Relaxed structures from a DFT study of Cr on Si's site in SiO2 (P3221)

They can include metastable forms, forms that only their symmetry keeps from distorting, and reference structures, such as a clean host or a free molecule. Many lattices were held, and may come from another functional. Learned potentials proposed many of the starting structures, and made any amorphous part.

A supercell with the defect (1 Cr, 96 O and 47 Si atoms, net moment 2 μB), relaxed in HSE06:
144
Lattice="-12.2981 4.2602 0 -2.4596 -12.7805 0 7.3788 4.2602 10.8321" pbc="T T T"
Si -8.501 -6.27 0.015
Cr -13.433 -6.223 0
Si -11.001 -2.024 0.001
Si -1.161 -2.004 -0.001
O -4.603 -10.284 0.648
O -7.037 -6.008 0.632
O -2.16 -6.027 0.614
O -11.832 -5.945 0.627
O -4.627 -1.767 0.647
O -12.004 2.499 0.643
O -7.081 2.505 0.638
O -9.551 -1.768 0.651
O -9.451 -6.79 1.216
O -4.599 -6.757 1.172
O -12.007 -2.522 1.159
O -7.086 -2.5 1.152
O -2.168 -2.496 1.161
O -9.542 1.765 1.155
O -4.615 1.775 1.154
O -2.156 -11.06 1.289
Si -10.916 -6.525 1.833
Si -6.058 -6.516 1.81
Si -1.169 -6.531 1.786
Si -8.536 -2.256 1.806
Si -3.625 -2.268 1.809
Si -10.998 2.002 1.8
Si -6.073 2.01 1.796
Si -3.647 -10.778 1.851
O -11.52 -7.895 2.424
O -6.585 -7.898 2.448
O -1.692 -7.911 2.434
O -11.51 0.618 2.444
O -6.585 0.627 2.442
O -4.133 -3.652 2.458
O -9.042 -3.637 2.46
O -1.733 0.626 2.474
O -1.094 -5.404 2.942
O -3.595 -9.643 2.998
O -10.865 -5.437 3.022
O -6.003 -5.404 2.978
O -3.571 -1.158 2.98
O -8.458 -1.131 2.961
O 1.366 -1.134 2.955
O -6.005 3.13 2.956
Si -7.523 -8.518 3.606
Si -2.62 -8.515 3.609
Si -9.951 -4.262 3.636
Si -5.07 -4.261 3.623
Si -0.153 -4.271 3.595
Si -7.517 0.007 3.604
Si -2.646 -0.017 3.635
Si -9.996 4.272 3.59
O -3.532 -7.354 4.245
O -1.082 -3.129 4.248
O 1.371 1.147 4.246
O -8.46 -7.38 4.254
O -10.905 -3.135 4.273
O -6.007 -3.119 4.262
O -8.452 1.146 4.252
O -3.585 1.111 4.292
O -9.057 3.653 4.746
O -1.68 -9.137 4.765
O -8.999 -4.862 4.792
O -4.144 -4.875 4.795
O 0.78 -4.896 4.754
O -6.578 -0.614 4.76
O -1.687 -0.633 4.775
O -4.13 3.633 4.763
Si -8.519 -6.265 5.42
Si -3.61 -6.258 5.423
Si 1.306 -6.263 5.419
Si -6.071 -1.993 5.417
Si -1.15 -2.012 5.41
Si -8.533 2.28 5.398
Si -3.63 2.255 5.429
Si 1.297 2.261 5.411
O -7.078 2.555 6.033
O -7.061 -6.054 6.064
O -2.16 -6.007 6.073
O -4.615 -1.764 6.067
O 0.304 -1.758 6.052
O -9.544 -1.741 6.072
O -2.173 2.484 6.074
O 2.75 2.502 6.061
O -4.606 -6.808 6.568
O 0.299 -6.762 6.575
O -7.083 -2.476 6.577
O -2.149 -2.517 6.571
O 2.766 -2.481 6.563
O -4.638 1.781 6.596
O 0.291 1.757 6.567
O -7.082 6.027 6.568
Si -6.06 -6.571 7.216
Si -1.152 -6.514 7.227
Si -3.603 -2.278 7.215
Si -8.536 -2.245 7.228
Si 1.312 -2.245 7.214
Si -6.104 2.029 7.206
Si -1.158 1.992 7.229
Si 3.762 2.008 7.216
O -4.106 -3.678 7.836
O -6.668 0.646 7.804
O -1.673 -7.894 7.87
O -9.046 -3.632 7.866
O 0.798 -3.628 7.862
O -1.663 0.61 7.885
O 3.253 0.629 7.872
O -4.136 4.836 7.862
O -5.974 -5.458 8.377
O -1.067 -5.396 8.387
O 3.818 -5.396 8.402
O -3.529 -1.167 8.385
O 1.379 -1.125 8.374
O -6.042 3.121 8.392
O -1.081 3.119 8.383
O 3.834 3.132 8.372
Si 2.316 -8.517 9.023
Si -5.054 -4.291 8.989
Si -0.127 -4.255 9.025
Si -2.601 -0.023 9.038
Si 2.305 0.019 9.027
Si -7.585 0.063 8.996
Si -5.079 4.243 9.031
Si -0.151 4.265 9.027
O -6.044 -3.143 9.552
O 3.76 -3.053 9.615
O 1.382 -7.379 9.674
O -1.066 -3.126 9.683
O -3.543 1.116 9.676
O 1.36 1.163 9.652
O -6.001 5.396 9.673
O -1.091 5.407 9.666
O -4.137 -4.869 10.186
O 0.818 -4.873 10.178
O -1.672 -0.639 10.206
O 3.222 -0.58 10.215
O -6.624 -0.444 10.198
O -4.147 3.615 10.187
O 5.706 3.636 10.181
O 0.781 3.655 10.196
Si 1.319 -6.257 10.83
Si 3.748 -1.976 10.822
Si 1.297 2.267 10.828
Si -1.159 6.526 10.828
